Relaxed structures: Pnna BiTaO4(110) on Pmc21 AlGaN2(010) [wurtzite (10-10)]

1 cell of BiTaO4(110) on 4 of AlGaN2(010), with [001] along [001]; the film is strained by +2.5% and −3.6% in the plane and +0.4% along its normal. The learned potential PET-MAD placed the film on the substrate, for up to three pairs of terminations. DFT then relaxed up to 6 Å on each side of the interface, with the rest of the substrate held and the rest of the film rigid, and the same atoms of each slab alone.

The interface (32 Al, 16 Bi, 32 Ga, 64 N, 64 O and 16 Ta atoms), relaxed in r2SCAN+rVV10:
224
Lattice="0 5.0877 0 -12.5658 0 0 0 0 56" pbc="T T F"
N -9.424 1.965 6.952
N -6.283 1.965 6.952
N -3.141 1.965 6.952
N 0 1.965 6.952
Ga -9.425 0.17 7.165
Ga -6.283 0.17 7.165
Ga -3.142 0.17 7.165
Ga 0 0.17 7.165
Al -10.994 2.531 7.714
Al -7.853 2.531 7.714
Al -4.711 2.531 7.714
Al -1.57 2.531 7.714
N -10.995 4.422 7.821
N -7.853 4.422 7.821
N -4.712 4.422 7.821
N -1.57 4.422 7.821
Al -10.995 0.012 9.64
Al -7.854 0.012 9.64
Al -4.712 0.012 9.64
Al -1.571 0.012 9.64
N -10.995 1.895 9.556
N -7.854 1.895 9.556
N -4.713 1.895 9.556
N -1.571 1.895 9.556
Ga -9.425 2.53 10.483
Ga -6.283 2.53 10.483
Ga -3.142 2.53 10.483
Ga -0.001 2.53 10.483
N -9.425 4.499 10.465
N -6.283 4.499 10.465
N -3.142 4.499 10.465
N 0 4.499 10.465
Ga -9.424 0.002 12.323
Ga -6.283 0.002 12.323
Ga -3.142 0.002 12.323
Ga 0 0.002 12.323
N -9.424 1.963 12.352
N -6.283 1.963 12.352
N -3.142 1.963 12.352
N 0 1.963 12.352
Al -10.995 2.544 13.224
Al -7.854 2.544 13.224
Al -4.712 2.544 13.224
Al -1.571 2.544 13.224
N -10.995 4.433 13.262
N -7.854 4.433 13.262
N -4.712 4.433 13.262
N -1.571 4.433 13.262
Al -10.995 0 15.027
Al -7.854 0 15.027
Al -4.712 0 15.027
Al -1.571 0 15.027
N -10.995 1.889 14.989
N -7.854 1.889 14.989
N -4.712 1.889 14.989
N -1.571 1.889 14.989
Ga -9.424 2.546 15.928
Ga -6.283 2.546 15.928
Ga -3.142 2.546 15.928
Ga 0 2.546 15.928
N -9.424 4.507 15.899
N -6.283 4.507 15.899
N -3.142 4.507 15.899
N 0 4.507 15.899
Ga -9.424 0.002 17.758
Ga -6.283 0.002 17.758
Ga -3.142 0.002 17.758
Ga 0 0.002 17.758
N -9.424 1.963 17.787
N -6.283 1.963 17.787
N -3.142 1.963 17.787
N 0 1.963 17.787
Al -10.995 2.544 18.659
Al -7.854 2.544 18.659
Al -4.712 2.544 18.659
Al -1.571 2.544 18.659
N -10.995 4.433 18.697
N -7.854 4.433 18.697
N -4.712 4.433 18.697
N -1.571 4.433 18.697
N -10.995 1.889 20.424
N -7.854 1.889 20.424
N -4.712 1.889 20.424
N -1.571 1.889 20.424
Al -10.995 0 20.462
Al -7.854 0 20.462
Al -4.712 0 20.462
Al -1.571 0 20.462
N -9.424 4.507 21.334
N -6.283 4.507 21.334
N -3.142 4.507 21.334
N 0 4.507 21.334
Ga -9.424 2.546 21.363
Ga -6.283 2.546 21.363
Ga -3.142 2.546 21.363
Ga 0 2.546 21.363
Ga -12.537 0.007 23.197
Ga -9.419 0 23.216
Ga -3.144 0.004 23.187
N -6.304 1.947 23.211
N -9.445 1.961 23.205
N -3.137 1.962 23.204
N 0.001 1.971 23.22
Ga -6.282 5.072 23.204
Al -4.716 2.533 24.027
Al -7.89 2.53 24.061
Al -11.004 2.563 24.101
Al -1.567 2.571 24.073
N -4.707 4.417 24.148
N -1.571 4.455 24.082
N -7.835 4.419 24.176
N -10.97 4.455 24.166
Al -1.494 0.04 25.845
N -7.949 1.849 25.823
N -4.732 1.834 25.767
N -11.015 1.919 25.866
N -1.596 1.925 25.858
Al -11.02 0.032 25.997
Al -7.801 5.044 25.986
Al -4.702 5.056 25.95
Ga -6.341 2.489 26.533
Ga -3.207 2.575 26.628
N -0.029 4.521 26.72
N -3.056 4.566 26.728
Ga -9.485 2.64 26.758
Ga -0.017 2.643 26.757
N -6.188 4.38 26.907
N -9.383 4.565 26.868
O -6.486 1.945 28.323
O -3.669 2.715 28.472
O -9.812 2.237 28.575
O -0.087 2.2 28.594
Bi -2.413 4.439 28.849
Ta -5.641 3.441 29.032
Bi -9.066 0.238 29.093
O -11.021 4.575 29.621
Ta -11.378 2.784 29.85
O -4.354 4.947 29.786
O -7.04 4.238 29.939
O -5.322 2.436 30.66
O -2.624 1.67 30.892
O -10.311 1.764 31.148
O -0.143 2.995 31.193
Ta -4.303 1.016 31.433
O -8.88 4.834 31.83
Bi -0.884 1.218 32.04
Bi -7.183 3.624 32.114
O -5.894 0.206 32.409
O -3.237 4.73 32.54
Ta -9.869 0.96 32.935
O -4.314 2.158 33.1
O -11.606 1.673 33.472
O -1.55 2.567 33.517
O -8.7 2.119 33.75
Ta -3.23 3.48 33.95
O -7.412 4.293 34.348
O -10.083 4.671 34.274
Bi -6.004 0.788 34.676
Bi -12.286 3.323 34.691
O -4.686 4.25 35.026
O -2.024 4.672 35.11
Ta -8.796 3.456 35.456
O -3.207 2.144 35.596
O -10.51 2.63 35.937
O -0.379 1.739 36.003
O -7.676 2.222 36.34
Ta -2.093 0.905 36.478
O -8.868 4.784 36.818
O -6.202 0.115 36.908
Bi -11.17 1.041 37.246
Bi -4.891 3.574 37.251
O -3.475 0.064 37.583
O -0.803 4.771 37.65
Ta -7.634 0.897 38.007
O -2.035 2.199 38.152
O -9.338 1.748 38.476
O -11.77 2.617 38.562
O -6.507 2.159 38.885
Ta -0.912 3.464 39.027
O -5.065 4.293 39.449
O -7.736 4.671 39.375
Bi -3.657 0.788 39.777
Bi -9.939 3.323 39.792
O -2.338 4.25 40.126
O -12.243 4.672 40.21
Ta -6.449 3.456 40.556
O -0.861 2.144 40.696
O -8.163 2.63 41.038
O -10.598 1.739 41.103
O -5.329 2.222 41.44
Ta -12.312 0.905 41.578
O -6.521 4.784 41.918
O -3.856 0.115 42.008
Bi -8.823 1.041 42.346
Bi -2.544 3.574 42.352
O -1.128 0.064 42.683
O -11.022 4.771 42.751
Ta -5.287 0.897 43.108
O -12.305 2.222 43.254
O -6.973 1.592 43.631
O -9.46 2.509 43.735
O -4.121 2.075 44.09
Ta -11.086 3.42 44.101
O -5.313 4.508 44.35
O -2.635 4.274 44.573
Bi -1.23 0.782 44.825
O -9.709 4.742 45.06
Bi -7.65 3.555 45.218
O -12.405 4.324 45.321
Ta -4.169 3.543 45.571
O -11.107 2.128 45.788
O -5.699 2.578 46.38
Ta -9.634 0.993 46.452
O -2.807 2.446 46.536
O -7.691 0.174 46.617
O -8.649 2.563 46.818
O -4.374 4.942 46.838
O -1.286 0.142 47.387
Bi -12.186 3.837 47.523
Bi -5.923 0.987 47.754
O -10.584 0.314 47.873
Ta -2.368 1.554 48.115
O -1.145 2.673 48.881
O -3.923 1.397 49.056

The strained slab of Pnna BiTaO4(110) alone (16 Bi, 64 O and 16 Ta atoms), relaxed in r2SCAN+rVV10:
96
Lattice="0 5.0877 0 -12.5658 0 0 0 0 34.56" pbc="T T F"
O -4.534 3.121 6.771
O -7.276 1.877 6.977
Ta -6.081 3.019 7.733
O -10.458 4.252 7.94
Bi -2.58 3.561 8.04
Bi -8.851 0.744 8.307
O -7.197 4.422 8.45
O -12.396 1.996 8.958
O -4.133 4.686 8.963
O -0.787 4.38 9.191
O -5.66 2.121 9.308
Ta -11.409 3.566 9.346
O -2.777 1.975 9.431
O -9.925 2.432 10.001
Ta -4.301 0.998 10.26
O -8.634 0.264 10.489
Bi -0.823 0.992 10.555
O -11.326 4.927 10.726
Bi -7.268 3.793 10.98
O -5.85 0.285 11.237
O -3.135 5.077 11.424
Ta -9.969 1.163 11.708
O -4.313 2.439 11.746
O -11.577 2.109 12.052
O -1.483 2.961 12.19
O -8.742 2.35 12.562
Ta -3.146 3.626 12.722
O -10.056 4.898 13.048
O -7.385 4.52 13.122
Bi -5.977 1.015 13.45
Bi -12.259 3.55 13.465
O -4.658 4.477 13.799
O -1.997 4.899 13.883
Ta -8.768 3.683 14.229
O -3.18 2.372 14.369
O -10.483 2.857 14.711
O -0.352 1.966 14.777
O -7.649 2.449 15.113
Ta -2.066 1.132 15.252
O -8.841 5.011 15.591
O -6.175 0.342 15.682
Bi -11.143 1.268 16.019
Bi -4.864 3.801 16.025
O -3.448 0.291 16.356
O -0.776 4.998 16.424
Ta -7.607 1.124 16.781
O -2.008 2.426 16.926
O -9.311 1.975 17.25
O -11.742 2.844 17.335
O -6.479 2.386 17.659
Ta -0.885 3.691 17.801
O -7.709 4.898 18.148
O -5.038 4.52 18.222
Bi -3.63 1.015 18.55
Bi -9.912 3.55 18.565
O -2.311 4.477 18.899
O -12.216 4.899 18.983
Ta -6.422 3.683 19.329
O -0.833 2.372 19.469
O -8.136 2.857 19.811
O -10.571 1.966 19.877
O -5.302 2.449 20.213
Ta -12.285 1.132 20.352
O -6.494 5.011 20.692
O -3.828 0.342 20.782
Bi -8.796 1.268 21.119
Bi -2.517 3.801 21.125
O -1.101 0.291 21.457
O -10.995 4.998 21.524
Ta -5.26 1.124 21.881
O -12.277 2.449 22.027
O -6.946 1.819 22.405
O -9.433 2.736 22.508
O -4.094 2.302 22.864
Ta -11.059 3.647 22.874
O -5.286 4.735 23.123
O -2.608 4.501 23.347
Bi -1.203 1.009 23.599
O -9.682 4.969 23.834
Bi -7.623 3.783 23.991
O -12.377 4.551 24.095
Ta -4.142 3.77 24.345
O -11.08 2.355 24.561
Ta -9.607 1.22 25.225
O -5.672 2.805 25.154
O -2.78 2.673 25.31
O -7.664 0.401 25.391
O -4.347 0.081 25.612
O -8.622 2.79 25.591
O -1.258 0.369 26.161
Bi -12.159 4.064 26.296
Bi -5.896 1.214 26.527
O -10.556 0.541 26.646
Ta -2.341 1.78 26.889
O -1.118 2.9 27.654
O -3.896 1.624 27.829

The interface (32 Al, 16 Bi, 32 Ga, 64 N, 64 O and 16 Ta atoms), relaxed in r2SCAN+rVV10:
224
Lattice="0 5.0877 0 -12.5658 0 0 0 0 56" pbc="T T F"
N -9.424 1.965 6.571
N -6.283 1.965 6.571
N -3.141 1.965 6.571
N 0 1.965 6.571
Ga -9.425 0.17 6.785
Ga -6.283 0.17 6.785
Ga -3.142 0.17 6.785
Ga 0 0.17 6.785
Al -10.994 2.531 7.334
Al -7.853 2.531 7.334
Al -4.711 2.531 7.334
Al -1.57 2.531 7.334
N -10.995 4.422 7.44
N -7.853 4.422 7.44
N -4.712 4.422 7.44
N -1.57 4.422 7.44
N -10.995 1.895 9.175
N -7.854 1.895 9.175
N -4.713 1.895 9.175
N -1.571 1.895 9.175
Al -10.995 0.012 9.259
Al -7.854 0.012 9.259
Al -4.712 0.012 9.259
Al -1.571 0.012 9.259
Ga -9.425 2.53 10.103
Ga -6.283 2.53 10.103
Ga -3.142 2.53 10.103
Ga -0.001 2.53 10.103
N -9.425 4.499 10.085
N -6.283 4.499 10.085
N -3.142 4.499 10.085
N 0 4.499 10.085
Ga -9.424 0.002 11.943
Ga -6.283 0.002 11.943
Ga -3.142 0.002 11.943
Ga 0 0.002 11.943
N -9.424 1.963 11.972
N -6.283 1.963 11.972
N -3.142 1.963 11.972
N 0 1.963 11.972
Al -10.995 2.544 12.844
Al -7.854 2.544 12.844
Al -4.712 2.544 12.844
Al -1.571 2.544 12.844
N -10.995 4.433 12.881
N -7.854 4.433 12.881
N -4.712 4.433 12.881
N -1.571 4.433 12.881
Al -10.995 0 14.646
Al -7.854 0 14.646
Al -4.712 0 14.646
Al -1.571 0 14.646
N -10.995 1.889 14.609
N -7.854 1.889 14.609
N -4.712 1.889 14.609
N -1.571 1.889 14.609
Ga -9.424 2.546 15.547
Ga -6.283 2.546 15.547
Ga -3.142 2.546 15.547
Ga 0 2.546 15.547
N -9.424 4.507 15.518
N -6.283 4.507 15.518
N -3.142 4.507 15.518
N 0 4.507 15.518
Ga -9.424 0.002 17.378
Ga -6.283 0.002 17.378
Ga -3.142 0.002 17.378
Ga 0 0.002 17.378
N -9.424 1.963 17.407
N -6.283 1.963 17.407
N -3.142 1.963 17.407
N 0 1.963 17.407
Al -10.995 2.544 18.279
Al -7.854 2.544 18.279
Al -4.712 2.544 18.279
Al -1.571 2.544 18.279
N -10.995 4.433 18.316
N -7.854 4.433 18.316
N -4.712 4.433 18.316
N -1.571 4.433 18.316
N -10.995 1.889 20.044
N -7.854 1.889 20.044
N -4.712 1.889 20.044
N -1.571 1.889 20.044
Al -10.995 0 20.081
Al -7.854 0 20.081
Al -4.712 0 20.081
Al -1.571 0 20.081
Ga -9.424 2.546 20.982
Ga -6.283 2.546 20.982
Ga -3.142 2.546 20.982
Ga 0 2.546 20.982
N -9.424 4.507 20.953
N -6.283 4.507 20.953
N -3.142 4.507 20.953
N 0 4.507 20.953
Ga -12.541 0.004 22.792
Ga -6.296 0.003 22.809
Ga -3.127 0.023 22.804
N -12.557 1.958 22.832
N -6.29 1.958 22.827
N -3.143 1.98 22.828
Ga -9.399 5.075 22.838
N -9.422 1.956 22.858
Al -11.005 2.533 23.714
Al -7.83 2.532 23.735
Al -4.734 2.573 23.693
Al -1.566 2.565 23.672
N -4.707 4.455 23.71
N -1.534 4.45 23.725
N -10.998 4.426 23.756
N -7.829 4.422 23.795
Al -4.735 0.081 25.438
N -4.727 1.95 25.429
N -1.572 1.917 25.426
Al -1.469 0.049 25.48
N -7.894 1.843 25.494
N -11.041 1.854 25.538
Al -10.956 5.044 25.546
Al -7.866 5.032 25.634
N -3.098 4.557 26.143
Ga -9.426 2.642 26.188
Ga -3.175 2.608 26.268
Ga -0.073 2.546 26.428
N -9.448 4.454 26.409
N -12.534 4.474 26.473
N -6.208 4.951 26.532
Ga -6.311 1.902 26.724
O -2.874 0.045 27.442
O -0.452 1.803 28.109
O -3.392 2.606 28.082
Bi -5.747 3.939 28.529
Bi -11.958 0.031 28.606
Ta -2.537 1.172 28.98
O -7.376 0.174 29.263
O -1.165 4.864 29.727
O -3.928 0.476 29.93
O -9.215 1.963 30.512
O -2.119 2.298 30.492
O -11.968 3.068 30.591
Ta -7.57 1.075 30.842
O -6.414 2.603 31.053
Ta -1.047 3.602 31.383
O -5.806 0.024 31.726
Bi -10.15 3.344 31.832
O -8.273 4.838 32.022
Bi -3.963 1.068 32.058
O -2.655 4.419 32.297
O -12.543 4.944 32.47
Ta -6.645 3.699 32.82
O -0.965 2.427 32.963
O -8.194 2.516 33.089
O -10.766 1.879 33.333
O -5.455 2.53 33.727
Ta -12.468 1.088 33.881
O -6.781 4.99 34.201
O -4.11 0.28 34.275
Bi -8.984 1.25 34.618
Bi -2.703 3.785 34.603
O -1.384 0.323 34.953
O -11.288 4.988 35.037
Ta -5.494 1.117 35.383
O -12.472 2.428 35.523
O -7.209 1.943 35.864
O -9.643 2.834 35.93
O -4.374 2.351 36.267
Ta -11.357 3.668 36.405
O -5.567 4.877 36.745
O -2.901 4.457 36.835
Bi -1.59 0.999 37.178
Bi -7.869 3.532 37.173
O -0.173 4.509 37.51
O -10.067 4.889 37.577
Ta -4.332 3.676 37.934
O -11.299 2.374 38.079
O -6.037 2.825 38.403
O -8.468 1.956 38.489
O -3.205 2.414 38.812
Ta -10.177 1.109 38.954
O -4.434 4.99 39.302
O -1.764 0.28 39.375
Bi -6.637 1.25 39.719
Bi -0.356 3.785 39.704
O -11.603 0.323 40.053
O -8.941 4.988 40.137
Ta -3.147 1.117 40.483
O -10.125 2.428 40.623
O -4.862 1.943 40.965
O -7.296 2.834 41.03
O -2.027 2.351 41.367
Ta -9.01 3.668 41.505
O -3.22 4.877 41.845
O -0.554 4.457 41.935
Bi -11.809 0.999 42.279
Bi -5.522 3.532 42.273
O -10.392 4.509 42.61
O -7.721 4.889 42.678
Ta -1.985 3.676 43.035
O -9.042 2.273 43.157
O -3.723 2.918 43.549
O -6.242 2.138 43.721
O -0.916 2.372 43.931
Ta -7.875 1.08 44.074
O -1.995 4.975 44.418
O -11.825 0.379 44.534
Bi -10.525 3.693 44.87
Bi -4.44 1.431 45.005
O -6.31 0.043 45.082
O -8.73 4.758 45.168
Ta -0.761 1.107 45.531
O -8.194 2.208 45.749
O -2.446 2.035 46.246
Ta -7.052 3.685 46.155
O -5.34 2.814 46.345
O -12.263 2.361 46.422
O -0.856 4.8 46.93
O -10.708 4.463 46.98
Bi -2.609 3.706 47.494
O -7.452 4.248 47.796
Ta -12.006 3.409 48.166
Bi -9.653 0.36 48.537
O -10.804 2.1 48.648
O -1.199 2.937 48.786
O -11.354 4.603 49.47

The strained slab of Pnna BiTaO4(110) alone (16 Bi, 64 O and 16 Ta atoms), relaxed in r2SCAN+rVV10:
96
Lattice="0 5.0877 0 -12.5658 0 0 0 0 35.84" pbc="T T F"
O -3.049 0.235 6.887
O -0.62 1.888 7.585
O -3.585 2.737 7.731
Bi -4.751 4.466 7.847
Ta -2.389 1.415 8.191
O -6.887 0.641 8.567
Bi -11.782 1.128 8.893
O -0.966 0.038 9.446
O -3.67 0.369 9.393
O -2.123 2.481 9.943
O -9.044 2.04 9.998
O -11.93 2.829 10.112
Ta -7.309 1.192 10.202
O -6.192 2.688 10.59
Ta -1.062 3.721 10.847
O -5.655 0.126 11.194
Bi -9.93 3.428 11.335
O -8.076 4.824 11.261
Bi -3.837 1.17 11.496
O -2.565 4.479 11.83
O -12.379 4.982 11.93
Ta -6.518 3.802 12.28
O -0.894 2.487 12.432
O -8.143 2.71 12.62
O -10.66 1.96 12.804
O -5.36 2.609 13.202
Ta -12.374 1.168 13.331
O -4.012 0.369 13.748
O -6.682 5.079 13.674
Bi -8.886 1.339 14.091
Bi -2.604 3.874 14.076
O -1.285 0.413 14.425
O -11.189 5.078 14.509
Ta -5.395 1.206 14.855
O -12.373 2.518 14.995
O -7.11 2.033 15.337
O -9.544 2.924 15.403
O -4.275 2.44 15.739
Ta -11.258 3.758 15.878
O -5.468 4.966 16.218
O -2.802 4.547 16.308
Bi -7.77 3.621 16.645
Bi -1.491 1.089 16.651
O -0.075 4.599 16.982
O -9.969 4.979 17.05
Ta -4.233 3.765 17.407
O -11.2 2.464 17.552
O -5.938 2.915 17.876
O -8.369 2.046 17.962
O -3.106 2.503 18.285
Ta -10.078 1.198 18.427
O -1.665 0.369 18.848
O -4.335 5.079 18.774
Bi -6.539 1.339 19.191
Bi -0.257 3.874 19.176
O -11.504 0.413 19.526
O -8.842 5.078 19.61
Ta -3.048 1.206 19.956
O -10.026 2.518 20.096
O -4.763 2.033 20.437
O -7.197 2.924 20.503
O -1.929 2.44 20.84
Ta -8.912 3.758 20.978
O -3.121 4.966 21.318
O -0.455 4.547 21.408
Bi -5.423 3.621 21.745
Bi -11.71 1.089 21.751
O -10.294 4.599 22.083
O -7.622 4.979 22.15
Ta -1.886 3.765 22.507
O -8.944 2.363 22.63
O -3.624 3.008 23.022
O -6.144 2.227 23.194
O -0.818 2.462 23.404
Ta -7.776 1.169 23.547
O -1.896 5.064 23.891
O -11.727 0.468 24.006
Bi -10.426 3.783 24.343
Bi -4.341 1.521 24.478
O -6.212 0.133 24.554
O -8.631 4.847 24.64
Ta -0.663 1.196 25.004
O -8.096 2.297 25.222
Ta -6.954 3.774 25.628
O -2.347 2.125 25.719
O -5.242 2.904 25.818
O -12.164 2.451 25.895
O -0.757 4.889 26.402
O -10.609 4.553 26.453
Bi -2.51 3.796 26.966
O -7.353 4.338 27.268
Ta -11.907 3.498 27.638
Bi -9.555 0.45 28.01
O -10.705 2.19 28.121
O -1.1 3.027 28.259
O -11.255 4.692 28.942
